Relaxed structures from a DFT study of these cases:
- off-center H on Rh's site in Rh (Fm-3m)
- interstitial H in Rh (Fm-3m)

They can include metastable forms and reference structures, such as a clean host or a free molecule. Learned potentials proposed many of the starting structures, and made any amorphous part.

A periodic cell (1 H and 216 Rh atoms), relaxed in r2SCAN:
217
Lattice="0 11.4064 11.4064 11.4064 0 11.4064 11.4064 11.4064 0" pbc="T T T"
Rh 5.705 5.705 0
Rh 7.604 7.604 0
Rh 9.503 9.503 0
H 1.901 1.901 1.901
Rh 5.707 3.806 1.901
Rh 3.806 5.707 1.901
Rh 7.605 5.703 1.901
Rh 5.703 7.605 1.901
Rh 9.505 7.603 1.901
Rh 7.603 9.505 1.901
Rh 11.403 9.502 1.901
Rh 9.502 11.403 1.901
Rh 5.707 1.901 3.806
Rh 3.811 3.811 3.811
Rh 7.606 3.803 3.803
Rh 1.901 5.707 3.806
Rh 5.705 5.705 3.803
Rh 9.505 5.703 3.802
Rh 3.803 7.606 3.803
Rh 7.604 7.604 3.802
Rh 11.406 7.602 3.803
Rh 5.703 9.505 3.802
Rh 9.503 9.503 3.803
Rh 13.307 9.502 3.806
Rh 7.602 11.406 3.803
Rh 11.398 11.398 3.811
Rh 9.502 13.307 3.806
Rh 13.307 13.307 3.84
Rh 5.705 0 5.705
Rh 3.806 1.901 5.707
Rh 7.605 1.901 5.703
Rh 1.901 3.806 5.707
Rh 5.705 3.803 5.705
Rh 9.505 3.802 5.703
Rh 0 5.705 5.705
Rh 3.803 5.705 5.705
Rh 7.605 5.703 5.703
Rh 11.407 5.703 5.703
Rh 1.901 7.605 5.703
Rh 5.703 7.605 5.703
Rh 9.505 7.604 5.703
Rh 13.307 7.603 5.703
Rh 3.802 9.505 5.703
Rh 7.604 9.505 5.703
Rh 11.406 9.503 5.705
Rh 15.209 9.503 5.705
Rh 5.703 11.407 5.703
Rh 9.503 11.406 5.705
Rh 13.307 11.403 5.707
Rh 7.603 13.307 5.703
Rh 11.403 13.307 5.707
Rh 9.503 15.209 5.705
Rh 7.604 0 7.604
Rh 5.703 1.901 7.605
Rh 9.505 1.901 7.603
Rh 3.803 3.803 7.606
Rh 7.604 3.802 7.604
Rh 11.406 3.803 7.602
Rh 1.901 5.703 7.605
Rh 5.703 5.703 7.605
Rh 9.505 5.703 7.604
Rh 13.307 5.703 7.603
Rh 0 7.604 7.604
Rh 3.802 7.604 7.604
Rh 7.604 7.604 7.604
Rh 11.406 7.604 7.604
Rh 15.209 7.604 7.604
Rh 1.901 9.505 7.603
Rh 5.703 9.505 7.604
Rh 9.505 9.505 7.605
Rh 13.307 9.505 7.605
Rh 17.11 9.505 7.605
Rh 3.803 11.406 7.602
Rh 7.604 11.406 7.604
Rh 11.406 11.406 7.606
Rh 15.209 11.406 7.606
Rh 5.703 13.307 7.603
Rh 9.505 13.307 7.605
Rh 13.307 13.307 7.606
Rh 7.604 15.209 7.604
Rh 11.406 15.209 7.606
Rh 9.505 17.11 7.605
Rh 9.503 0 9.503
Rh 7.603 1.901 9.505
Rh 11.403 1.901 9.502
Rh 5.703 3.802 9.505
Rh 9.503 3.803 9.503
Rh 13.307 3.806 9.502
Rh 3.802 5.703 9.505
Rh 7.604 5.703 9.505
Rh 11.406 5.705 9.503
Rh 15.209 5.705 9.503
Rh 1.901 7.603 9.505
Rh 5.703 7.604 9.505
Rh 9.505 7.605 9.505
Rh 13.307 7.605 9.505
Rh 17.11 7.605 9.505
Rh 0 9.503 9.503
Rh 3.803 9.503 9.503
Rh 7.605 9.505 9.505
Rh 11.407 9.505 9.505
Rh 15.208 9.505 9.505
Rh 19.01 9.505 9.505
Rh 1.901 11.403 9.502
Rh 5.705 11.406 9.503
Rh 9.505 11.407 9.505
Rh 13.307 11.406 9.506
Rh 17.11 11.407 9.505
Rh 3.806 13.307 9.502
Rh 7.605 13.307 9.505
Rh 11.406 13.307 9.506
Rh 15.209 13.307 9.506
Rh 5.705 15.209 9.503
Rh 9.505 15.208 9.505
Rh 13.307 15.209 9.506
Rh 7.605 17.11 9.505
Rh 11.407 17.11 9.505
Rh 9.505 19.01 9.505
Rh 9.502 1.901 11.403
Rh 7.602 3.803 11.406
Rh 11.398 3.811 11.398
Rh 5.703 5.703 11.407
Rh 9.503 5.705 11.406
Rh 13.307 5.707 11.403
Rh 3.803 7.602 11.406
Rh 7.604 7.604 11.406
Rh 11.406 7.606 11.406
Rh 15.209 7.606 11.406
Rh 1.901 9.502 11.403
Rh 5.705 9.503 11.406
Rh 9.505 9.505 11.407
Rh 13.307 9.506 11.406
Rh 17.11 9.505 11.407
Rh 3.811 11.398 11.398
Rh 7.606 11.406 11.406
Rh 11.407 11.407 11.407
Rh 15.208 11.407 11.407
Rh 19.009 11.406 11.406
Rh 5.707 13.307 11.403
Rh 9.506 13.307 11.406
Rh 13.307 13.307 11.407
Rh 17.109 13.307 11.406
Rh 7.606 15.209 11.406
Rh 11.407 15.208 11.407
Rh 15.208 15.208 11.407
Rh 9.505 17.11 11.407
Rh 13.307 17.109 11.406
Rh 11.406 19.009 11.406
Rh 9.502 3.806 13.307
Rh 13.307 3.84 13.307
Rh 7.603 5.703 13.307
Rh 11.403 5.707 13.307
Rh 5.703 7.603 13.307
Rh 9.505 7.605 13.307
Rh 13.307 7.606 13.307
Rh 3.806 9.502 13.307
Rh 7.605 9.505 13.307
Rh 11.406 9.506 13.307
Rh 15.209 9.506 13.307
Rh 5.707 11.403 13.307
Rh 9.506 11.406 13.307
Rh 13.307 11.407 13.307
Rh 17.109 11.406 13.307
Rh 3.84 13.307 13.307
Rh 7.606 13.307 13.307
Rh 11.407 13.307 13.307
Rh 15.208 13.307 13.307
Rh 19.009 13.307 13.307
Rh 22.775 13.307 13.307
Rh 9.506 15.209 13.307
Rh 13.307 15.208 13.307
Rh 17.109 15.209 13.307
Rh 11.406 17.109 13.307
Rh 15.209 17.109 13.307
Rh 13.307 19.009 13.307
Rh 13.307 22.775 13.307
Rh 9.503 5.705 15.209
Rh 7.604 7.604 15.209
Rh 11.406 7.606 15.209
Rh 5.705 9.503 15.209
Rh 9.505 9.505 15.208
Rh 13.307 9.506 15.209
Rh 7.606 11.406 15.209
Rh 11.407 11.407 15.208
Rh 15.208 11.407 15.208
Rh 9.506 13.307 15.209
Rh 13.307 13.307 15.208
Rh 17.109 13.307 15.209
Rh 11.407 15.208 15.208
Rh 15.208 15.208 15.208
Rh 19.009 15.209 15.209
Rh 22.804 15.217 15.217
Rh 13.307 17.109 15.209
Rh 17.11 17.11 15.208
Rh 15.209 19.009 15.209
Rh 15.217 22.804 15.217
Rh 9.505 7.605 17.11
Rh 7.605 9.505 17.11
Rh 11.407 9.505 17.11
Rh 9.505 11.407 17.11
Rh 13.307 11.406 17.109
Rh 11.406 13.307 17.109
Rh 15.209 13.307 17.109
Rh 13.307 15.209 17.109
Rh 17.11 15.208 17.11
Rh 15.208 17.11 17.11
Rh 19.01 17.11 17.11
Rh 17.11 19.01 17.11
Rh 9.505 9.505 19.01
Rh 11.406 11.406 19.009
Rh 13.307 13.307 19.009
Rh 15.209 15.209 19.009
Rh 17.11 17.11 19.01
Rh 19.011 19.011 19.011
Rh 13.307 13.307 22.775
Rh 15.217 15.217 22.804
Rh 22.804 22.804 22.804

A periodic cell (1 H and 215 Rh atoms), relaxed in r2SCAN:
216
Lattice="0 11.4064 11.4064 11.4064 0 11.4064 11.4064 11.4064 0" pbc="T T T"
Rh 3.807 3.807 0
Rh 5.708 5.708 0.001
Rh 7.608 7.608 0
Rh 9.534 9.534 0
H 0.722 0.722 0.722
Rh 3.797 1.899 1.899
Rh 1.899 3.797 1.899
Rh 5.703 3.801 1.901
Rh 3.801 5.703 1.901
Rh 7.604 5.701 1.902
Rh 5.701 7.604 1.902
Rh 9.505 7.608 1.9
Rh 7.608 9.505 1.9
Rh 11.399 9.52 1.878
Rh 9.52 11.399 1.878
Rh 3.807 0 3.807
Rh 1.899 1.899 3.797
Rh 5.703 1.901 3.801
Rh 0 3.807 3.807
Rh 3.798 3.798 3.798
Rh 7.603 3.802 3.802
Rh 1.901 5.703 3.801
Rh 5.702 5.702 3.802
Rh 9.505 5.702 3.803
Rh 3.802 7.603 3.802
Rh 7.606 7.606 3.8
Rh 11.406 7.606 3.8
Rh 5.702 9.505 3.803
Rh 9.503 9.503 3.799
Rh 7.606 11.406 3.8
Rh 11.4 11.4 3.79
Rh 5.708 0.001 5.708
Rh 3.801 1.901 5.703
Rh 7.604 1.902 5.701
Rh 1.901 3.801 5.703
Rh 5.702 3.802 5.702
Rh 9.505 3.803 5.702
Rh 0.001 5.708 5.708
Rh 3.802 5.702 5.702
Rh 7.603 5.702 5.702
Rh 11.407 5.703 5.703
Rh 1.902 7.604 5.701
Rh 5.702 7.603 5.702
Rh 9.504 7.603 5.704
Rh 13.309 7.604 5.704
Rh 3.803 9.505 5.702
Rh 7.603 9.504 5.704
Rh 11.406 9.505 5.699
Rh 15.21 9.505 5.705
Rh 5.703 11.407 5.703
Rh 9.505 11.406 5.699
Rh 13.307 11.406 5.699
Rh 7.604 13.309 5.704
Rh 11.406 13.307 5.699
Rh 9.505 15.21 5.705
Rh 7.608 0 7.608
Rh 5.701 1.902 7.604
Rh 9.505 1.9 7.608
Rh 3.802 3.802 7.603
Rh 7.606 3.8 7.606
Rh 11.406 3.8 7.606
Rh 1.902 5.701 7.604
Rh 5.702 5.702 7.603
Rh 9.504 5.704 7.603
Rh 13.309 5.704 7.604
Rh 0 7.608 7.608
Rh 3.8 7.606 7.606
Rh 7.604 7.604 7.604
Rh 11.407 7.606 7.606
Rh 15.209 7.604 7.604
Rh 1.9 9.505 7.608
Rh 5.704 9.504 7.603
Rh 9.506 9.506 7.603
Rh 13.307 9.506 7.604
Rh 17.109 9.504 7.605
Rh 3.8 11.406 7.606
Rh 7.606 11.407 7.606
Rh 11.406 11.406 7.603
Rh 15.207 11.407 7.606
Rh 5.704 13.309 7.604
Rh 9.506 13.307 7.604
Rh 13.307 13.307 7.604
Rh 7.604 15.209 7.604
Rh 11.407 15.207 7.606
Rh 9.504 17.109 7.605
Rh 9.534 0 9.534
Rh 7.608 1.9 9.505
Rh 11.399 1.878 9.52
Rh 5.702 3.803 9.505
Rh 9.503 3.799 9.503
Rh 3.803 5.702 9.505
Rh 7.603 5.704 9.504
Rh 11.406 5.699 9.505
Rh 15.21 5.705 9.505
Rh 1.9 7.608 9.505
Rh 5.704 7.603 9.504
Rh 9.506 7.603 9.506
Rh 13.307 7.604 9.506
Rh 17.109 7.605 9.504
Rh 0 9.534 9.534
Rh 3.799 9.503 9.503
Rh 7.603 9.506 9.506
Rh 11.406 9.505 9.505
Rh 15.209 9.506 9.506
Rh 1.878 11.399 9.52
Rh 5.699 11.406 9.505
Rh 9.505 11.406 9.505
Rh 13.307 11.406 9.505
Rh 17.113 11.407 9.506
Rh 7.604 13.307 9.506
Rh 11.406 13.307 9.505
Rh 15.209 13.307 9.506
Rh 5.705 15.21 9.505
Rh 9.506 15.209 9.506
Rh 13.307 15.209 9.506
Rh 7.605 17.109 9.504
Rh 11.407 17.113 9.506
Rh 9.52 1.878 11.399
Rh 7.606 3.8 11.406
Rh 11.4 3.79 11.4
Rh 5.703 5.703 11.407
Rh 9.505 5.699 11.406
Rh 13.307 5.699 11.406
Rh 3.8 7.606 11.406
Rh 7.606 7.606 11.407
Rh 11.406 7.603 11.406
Rh 15.207 7.606 11.407
Rh 1.878 9.52 11.399
Rh 5.699 9.505 11.406
Rh 9.505 9.505 11.406
Rh 13.307 9.505 11.406
Rh 17.113 9.506 11.407
Rh 3.79 11.4 11.4
Rh 7.603 11.406 11.406
Rh 11.406 11.406 11.406
Rh 15.21 11.406 11.406
Rh 19.028 11.405 11.405
Rh 5.699 13.307 11.406
Rh 9.505 13.307 11.406
Rh 13.307 13.307 11.406
Rh 17.113 13.307 11.406
Rh 7.606 15.207 11.407
Rh 11.406 15.21 11.406
Rh 15.207 15.207 11.407
Rh 9.506 17.113 11.407
Rh 13.307 17.113 11.406
Rh 11.405 19.028 11.405
Rh 7.604 5.704 13.309
Rh 11.406 5.699 13.307
Rh 5.704 7.604 13.309
Rh 9.506 7.604 13.307
Rh 13.307 7.604 13.307
Rh 7.604 9.506 13.307
Rh 11.406 9.505 13.307
Rh 15.209 9.506 13.307
Rh 5.699 11.406 13.307
Rh 9.505 11.406 13.307
Rh 13.307 11.406 13.307
Rh 17.113 11.406 13.307
Rh 7.604 13.307 13.307
Rh 11.406 13.307 13.307
Rh 15.209 13.307 13.307
Rh 19.015 13.308 13.308
Rh 22.783 13.294 13.294
Rh 9.506 15.209 13.307
Rh 13.307 15.209 13.307
Rh 17.108 15.209 13.308
Rh 20.911 15.206 13.307
Rh 11.406 17.113 13.307
Rh 15.209 17.108 13.308
Rh 13.308 19.015 13.308
Rh 15.206 20.911 13.307
Rh 13.294 22.783 13.294
Rh 9.505 5.705 15.21
Rh 7.604 7.604 15.209
Rh 11.407 7.606 15.207
Rh 5.705 9.505 15.21
Rh 9.506 9.506 15.209
Rh 13.307 9.506 15.209
Rh 7.606 11.407 15.207
Rh 11.406 11.406 15.21
Rh 15.207 11.407 15.207
Rh 9.506 13.307 15.209
Rh 13.307 13.307 15.209
Rh 17.108 13.308 15.209
Rh 20.911 13.307 15.206
Rh 11.407 15.207 15.207
Rh 15.209 15.209 15.209
Rh 19.013 15.207 15.207
Rh 13.308 17.108 15.209
Rh 17.11 17.11 15.209
Rh 15.207 19.013 15.207
Rh 13.307 20.911 15.206
Rh 9.504 7.605 17.109
Rh 7.605 9.504 17.109
Rh 11.407 9.506 17.113
Rh 9.506 11.407 17.113
Rh 13.307 11.406 17.113
Rh 11.406 13.307 17.113
Rh 15.209 13.308 17.108
Rh 13.308 15.209 17.108
Rh 17.11 15.209 17.11
Rh 15.209 17.11 17.11
Rh 19.01 17.11 17.11
Rh 17.11 19.01 17.11
Rh 11.405 11.405 19.028
Rh 13.308 13.308 19.015
Rh 15.207 15.207 19.013
Rh 17.11 17.11 19.01
Rh 19.014 19.014 19.014
Rh 20.913 20.913 19.017
Rh 15.206 13.307 20.911
Rh 13.307 15.206 20.911
Rh 20.913 19.017 20.913
Rh 19.017 20.913 20.913
Rh 13.294 13.294 22.783

A periodic cell (1 H and 215 Rh atoms), relaxed in r2SCAN:
216
Lattice="0 11.4064 11.4064 11.4064 0 11.4064 11.4064 11.4064 0" pbc="T T T"
Rh 1.872 1.873 0
Rh 3.799 3.799 0
Rh 5.701 5.701 0
Rh 7.605 7.605 0
Rh 1.886 0.013 1.886
Rh 0 1.873 1.872
Rh 3.798 1.903 1.901
Rh 1.9 3.797 1.9
Rh 5.705 3.803 1.902
Rh 3.802 5.704 1.902
Rh 7.603 5.702 1.901
Rh 5.702 7.604 1.901
Rh 9.502 7.605 1.905
Rh 7.61 9.506 1.899
Rh 11.406 9.539 1.885
Rh 3.8 0 3.8
Rh 1.901 1.903 3.798
Rh 5.705 1.902 3.803
Rh 0 3.799 3.799
Rh 3.8 3.8 3.8
Rh 7.604 3.802 3.803
Rh 1.902 5.704 3.802
Rh 5.703 5.704 3.802
Rh 9.505 5.702 3.803
Rh 3.802 7.605 3.802
Rh 7.606 7.608 3.8
Rh 11.406 7.605 3.801
Rh 5.701 9.505 3.803
Rh 9.507 9.506 3.797
Rh 7.607 11.406 3.8
Rh 11.406 11.411 3.786
Rh 5.703 0 5.703
Rh 3.803 1.902 5.705
Rh 7.603 1.902 5.702
Rh 1.902 3.803 5.705
Rh 5.703 3.803 5.703
Rh 9.504 3.803 5.702
Rh 0 5.701 5.701
Rh 3.802 5.704 5.703
Rh 7.604 5.704 5.703
Rh 11.406 5.701 5.706
Rh 1.901 7.604 5.702
Rh 5.703 7.604 5.703
Rh 9.505 7.604 5.704
Rh 13.308 7.604 5.704
Rh 3.803 9.505 5.701
Rh 7.604 9.505 5.705
Rh 11.406 9.506 5.699
Rh 15.209 9.505 5.705
Rh 5.703 11.406 5.703
Rh 9.506 11.407 5.699
Rh 13.307 11.407 5.699
Rh 7.603 13.308 5.705
Rh 11.406 13.308 5.699
Rh 9.504 15.209 5.705
Rh 7.607 0 7.607
Rh 5.702 1.902 7.603
Rh 9.505 1.903 7.608
Rh 3.803 3.802 7.604
Rh 7.606 3.8 7.606
Rh 11.406 3.799 7.608
Rh 1.901 5.702 7.603
Rh 5.703 5.704 7.604
Rh 9.505 5.704 7.604
Rh 13.308 5.704 7.604
Rh 0 7.605 7.605
Rh 3.8 7.608 7.606
Rh 7.604 7.605 7.604
Rh 11.406 7.606 7.606
Rh 15.209 7.605 7.604
Rh 1.899 9.506 7.61
Rh 5.705 9.505 7.604
Rh 9.506 9.506 7.604
Rh 13.307 9.506 7.604
Rh 17.108 9.505 7.604
Rh 3.8 11.406 7.607
Rh 7.606 11.406 7.606
Rh 11.406 11.406 7.603
Rh 15.207 11.406 7.606
Rh 5.705 13.308 7.603
Rh 9.506 13.307 7.604
Rh 13.307 13.307 7.604
Rh 7.604 15.209 7.604
Rh 11.406 15.207 7.606
Rh 9.505 17.109 7.603
Rh 9.52 0.013 9.52
Rh 7.608 1.903 9.505
Rh 11.406 1.873 9.534
Rh 5.702 3.803 9.504
Rh 9.506 3.797 9.506
Rh 3.803 5.702 9.505
Rh 7.604 5.704 9.505
Rh 11.406 5.699 9.506
Rh 15.209 5.704 9.505
Rh 1.905 7.605 9.502
Rh 5.704 7.604 9.505
Rh 9.506 7.604 9.506
Rh 13.307 7.604 9.506
Rh 17.108 7.604 9.505
Rh 3.797 9.506 9.507
Rh 7.604 9.506 9.506
Rh 11.406 9.505 9.505
Rh 15.209 9.506 9.506
Rh 5.699 11.407 9.506
Rh 9.505 11.406 9.505
Rh 13.308 11.406 9.505
Rh 17.113 11.407 9.506
Rh 7.604 13.307 9.506
Rh 11.406 13.307 9.505
Rh 15.209 13.307 9.506
Rh 5.705 15.209 9.504
Rh 9.506 15.208 9.506
Rh 13.307 15.208 9.506
Rh 7.603 17.109 9.505
Rh 11.406 17.113 9.504
Rh 9.534 1.873 11.406
Rh 7.608 3.799 11.406
Rh 11.406 3.783 11.406
Rh 5.706 5.701 11.406
Rh 9.506 5.699 11.406
Rh 13.307 5.699 11.406
Rh 3.801 7.605 11.406
Rh 7.606 7.606 11.406
Rh 11.406 7.603 11.406
Rh 15.207 7.606 11.406
Rh 1.885 9.539 11.406
Rh 5.699 9.506 11.406
Rh 9.505 9.505 11.406
Rh 13.307 9.505 11.406
Rh 17.114 9.506 11.406
Rh 20.928 9.539 11.406
Rh 3.786 11.411 11.406
Rh 7.603 11.406 11.406
Rh 11.406 11.406 11.406
Rh 15.21 11.406 11.406
Rh 19.027 11.411 11.406
Rh 5.699 13.308 11.406
Rh 9.505 13.307 11.406
Rh 13.308 13.307 11.406
Rh 17.114 13.308 11.406
Rh 7.606 15.207 11.406
Rh 11.406 15.209 11.406
Rh 15.207 15.207 11.406
Rh 9.504 17.113 11.406
Rh 13.308 17.113 11.406
Rh 11.406 19.003 11.406
H 11.406 21.362 11.406
Rh 7.604 5.704 13.308
Rh 11.406 5.699 13.307
Rh 5.704 7.604 13.308
Rh 9.506 7.604 13.307
Rh 13.307 7.604 13.307
Rh 7.604 9.506 13.307
Rh 11.406 9.505 13.307
Rh 15.209 9.506 13.307
Rh 5.699 11.407 13.307
Rh 9.505 11.406 13.308
Rh 13.308 11.406 13.308
Rh 17.113 11.407 13.307
Rh 20.927 11.419 13.292
Rh 7.604 13.307 13.307
Rh 11.406 13.307 13.308
Rh 15.209 13.307 13.307
Rh 19.014 13.309 13.307
Rh 9.506 15.208 13.307
Rh 13.307 15.208 13.307
Rh 17.108 15.209 13.309
Rh 20.913 15.204 13.307
Rh 11.406 17.113 13.308
Rh 15.209 17.109 13.308
Rh 13.311 19.011 13.311
Rh 15.203 20.912 13.306
Rh 9.505 5.704 15.209
Rh 7.604 7.605 15.209
Rh 11.406 7.606 15.207
Rh 5.705 9.505 15.209
Rh 9.506 9.506 15.209
Rh 13.307 9.506 15.209
Rh 7.606 11.406 15.207
Rh 11.406 11.406 15.21
Rh 15.207 11.406 15.207
Rh 9.506 13.307 15.209
Rh 13.307 13.307 15.209
Rh 17.108 13.308 15.209
Rh 20.912 13.309 15.205
Rh 11.406 15.207 15.207
Rh 15.209 15.209 15.209
Rh 19.013 15.207 15.206
Rh 13.308 17.109 15.209
Rh 17.11 17.11 15.209
Rh 15.206 19.015 15.206
Rh 13.306 20.912 15.203
Rh 9.505 7.604 17.108
Rh 7.604 9.505 17.108
Rh 11.406 9.506 17.114
Rh 9.506 11.407 17.113
Rh 13.307 11.407 17.113
Rh 11.406 13.308 17.114
Rh 15.209 13.308 17.108
Rh 13.309 15.209 17.108
Rh 17.11 15.21 17.11
Rh 15.209 17.11 17.11
Rh 19.01 17.11 17.11
Rh 17.11 19.01 17.11
Rh 11.406 11.411 19.027
Rh 13.307 13.309 19.014
Rh 15.206 15.207 19.013
Rh 17.11 17.11 19.01
Rh 19.013 19.015 19.013
Rh 20.913 20.912 19.016
Rh 11.406 9.539 20.928
Rh 13.292 11.419 20.927
Rh 15.205 13.309 20.912
Rh 13.307 15.204 20.913
Rh 20.908 19.011 20.908
Rh 19.016 20.912 20.913
